Relaxed surfaces of TaCu2 (P6/mmm)

Miller indices refer to the conventional cell with roughly a = 4.3 Å, c = 2.6 Å. A slab's termination, or an adsorbate's site, needn't be the most stable one. Unless it was free, the lattice is the bulk crystal's, which may come from another functional.

A (11-20) slab (16 Cu and 8 Ta atoms), relaxed in r2SCAN:
24
Lattice="2.6009 0 0 0 7.3393 0 0 0 29.7307" pbc="T T F"
Cu 1.3 1.258 7.397
Cu 1.3 6.082 7.397
Ta 0 3.67 7.59
Ta 0 0 9.486
Cu 1.3 2.437 9.604
Cu 1.3 4.903 9.604
Cu 1.3 1.211 11.686
Ta 0 3.67 11.701
Cu 1.3 6.128 11.686
Ta 0 0 13.805
Cu 1.3 2.444 13.807
Cu 1.3 4.895 13.807
Cu 1.3 1.225 15.924
Ta 0 3.67 15.926
Cu 1.3 6.114 15.924
Ta 0 0 18.03
Cu 1.3 2.459 18.045
Cu 1.3 4.881 18.045
Cu 1.3 1.233 20.126
Cu 1.3 6.106 20.126
Ta 0 3.67 20.244
Ta 0 0 22.141
Cu 1.3 2.412 22.334
Cu 1.3 4.927 22.334

A (10-11) slab (14 Cu and 7 Ta atoms), relaxed in r2SCAN:
21
Lattice="4.2373 0 0 2.1187 4.4979 0 0 0 28.3392" pbc="T T F"
Cu 4.237 4.285 7.56
Ta 4.237 1.463 7.879
Cu 2.119 3.174 8.076
Cu 2.119 1.259 9.594
Ta 4.237 2.985 9.905
Cu 4.237 0.248 10.268
Cu 2.119 2.767 11.696
Ta 2.119 0.016 12.043
Cu 4.237 1.769 12.407
Cu 2.119 4.263 13.812
Ta 2.119 1.518 14.17
Cu 4.237 3.271 14.528
Cu 4.237 1.267 15.932
Ta 2.119 3.02 16.296
Cu 2.119 0.269 16.643
Cu 4.237 2.788 18.071
Ta 4.237 0.051 18.434
Cu 2.119 1.777 18.745
Cu 4.237 4.36 20.263
Ta 4.237 1.573 20.46
Cu 2.119 3.249 20.779

A (10-10) slab (8 Cu and 4 Ta atoms), relaxed in r2SCAN:
12
Lattice="2.6009 0 0 0 4.2373 0 0 0 28.3554" pbc="T T F"
Cu 1.3 0 7.453
Ta 0 2.119 8.674
Cu 1.3 0 9.9
Cu 1.3 2.119 11.117
Ta 0 0 12.34
Cu 1.3 2.119 13.567
Cu 1.3 0 14.789
Ta 0 2.119 16.015
Cu 1.3 0 17.238
Cu 1.3 2.119 18.455
Ta 0 0 19.681
Cu 1.3 2.119 20.902

A (0001) slab (12 Cu and 6 Ta atoms), relaxed in r2SCAN with the first 6 atoms held:
18
Lattice="4.2373 0 0 -2.1187 3.6696 0 0 0 29.205" pbc="T T F"
Ta 0 0 12.652
Cu 2.119 1.223 13.952
Cu 0 2.446 13.952
Ta 0 0 15.253
Cu 2.119 1.223 16.553
Cu 0 2.446 16.553
Ta 0 0 7.538
Cu 2.119 1.223 8.591
Cu 0 2.446 8.591
Ta 0 0 10.037
Cu 2.119 1.223 11.315
Cu 0 2.446 11.315
Ta 0 0 17.87
Cu 2.119 1.223 19.11
Cu 0 2.446 19.11
Ta 0 0 20.535
Cu 2.119 1.223 21.619
Cu 0 2.446 21.619

A (11-22) slab (20 Cu and 10 Ta atoms), relaxed in r2SCAN:
30
Lattice="4.9719 0 0 0 7.3393 0 0 0 24.8749" pbc="T T F"
Ta 3.637 0 7.579
Cu 1.179 1.223 7.583
Cu 1.179 6.116 7.583
Cu 4.212 2.461 8.459
Cu 4.212 4.878 8.459
Ta 1.735 3.67 8.572
Ta 0.002 0 9.671
Cu 2.506 1.226 9.704
Cu 2.506 6.113 9.704
Ta 3.14 3.67 10.738
Cu 0.668 2.447 10.755
Cu 0.668 4.892 10.755
Ta 1.377 0 11.902
Cu 3.857 1.224 11.896
Cu 3.857 6.115 11.896
Cu 2.031 2.445 12.979
Ta 4.511 3.67 12.973
Cu 2.031 4.894 12.979
Ta 2.747 0 14.136
Cu 0.248 1.222 14.12
Cu 0.248 6.117 14.12
Cu 3.382 2.444 15.171
Ta 0.913 3.67 15.204
Cu 3.382 4.896 15.171
Ta 4.152 0 16.303
Cu 1.676 1.209 16.416
Cu 1.676 6.131 16.416
Cu 4.709 2.447 17.292
Ta 2.251 3.67 17.296
Cu 4.709 4.892 17.292

A (21-30) slab (20 Cu and 10 Ta atoms), relaxed in r2SCAN:
30
Lattice="2.6009 0 0 0 11.2109 0 0 0 28.3076" pbc="T T F"
Cu 1.3 10.397 7.513
Ta 0 8.044 8.046
Cu 1.3 5.648 8.303
Cu 1.3 3.182 8.755
Ta 0 0.83 9.355
Cu 1.3 9.633 9.822
Cu 1.3 7.208 10.259
Ta 0 4.784 10.583
Cu 1.3 2.414 11.147
Cu 1.3 0.016 11.641
Ta 0 8.814 12.094
Cu 1.3 6.384 12.526
Cu 1.3 4.006 12.983
Ta 0 1.615 13.466
Cu 1.3 10.42 13.937
Cu 1.3 7.998 14.371
Ta 0 5.592 14.841
Cu 1.3 3.201 15.325
Cu 1.3 0.823 15.782
Ta 0 9.604 16.214
Cu 1.3 7.191 16.666
Cu 1.3 4.793 17.161
Ta 0 2.423 17.724
Cu 1.3 11.21 18.049
Cu 1.3 8.785 18.486
Ta 0 6.377 18.953
Cu 1.3 4.025 19.553
Cu 1.3 1.559 20.005
Ta 0 10.374 20.262
Cu 1.3 8.021 20.795

A (10-12) slab (20 Cu and 10 Ta atoms), relaxed in r2SCAN with the first 12 atoms held:
30
Lattice="4.2373 0 0 0 7.7865 0 0 0 26.749" pbc="T T F"
Ta 2.119 5.196 11.127
Cu 2.119 0.15 11.536
Cu 0 6.784 11.944
Ta 0 1.738 12.353
Cu 0 4.478 12.762
Cu 2.119 3.325 13.17
Ta 2.119 6.065 13.579
Cu 2.119 1.019 13.987
Cu 0 7.653 14.396
Ta 0 2.606 14.805
Cu 0 5.347 15.213
Cu 2.119 4.194 15.622
Ta 0 0.072 7.584
Cu 0 2.746 8.008
Cu 2.119 1.532 8.237
Ta 2.119 4.226 8.733
Cu 2.119 6.954 8.916
Cu 0 5.844 9.354
Ta 0 0.823 9.905
Cu 0 3.622 10.357
Cu 2.119 2.448 10.72
Ta 2.119 6.923 16.035
Cu 2.119 1.865 16.361
Cu 0 0.734 16.775
Ta 0 3.551 17.315
Cu 0 6.263 17.741
Cu 2.119 5.069 18.03
Ta 2.119 0.011 18.381
Cu 2.119 2.705 18.698
Cu 0 1.491 19.083
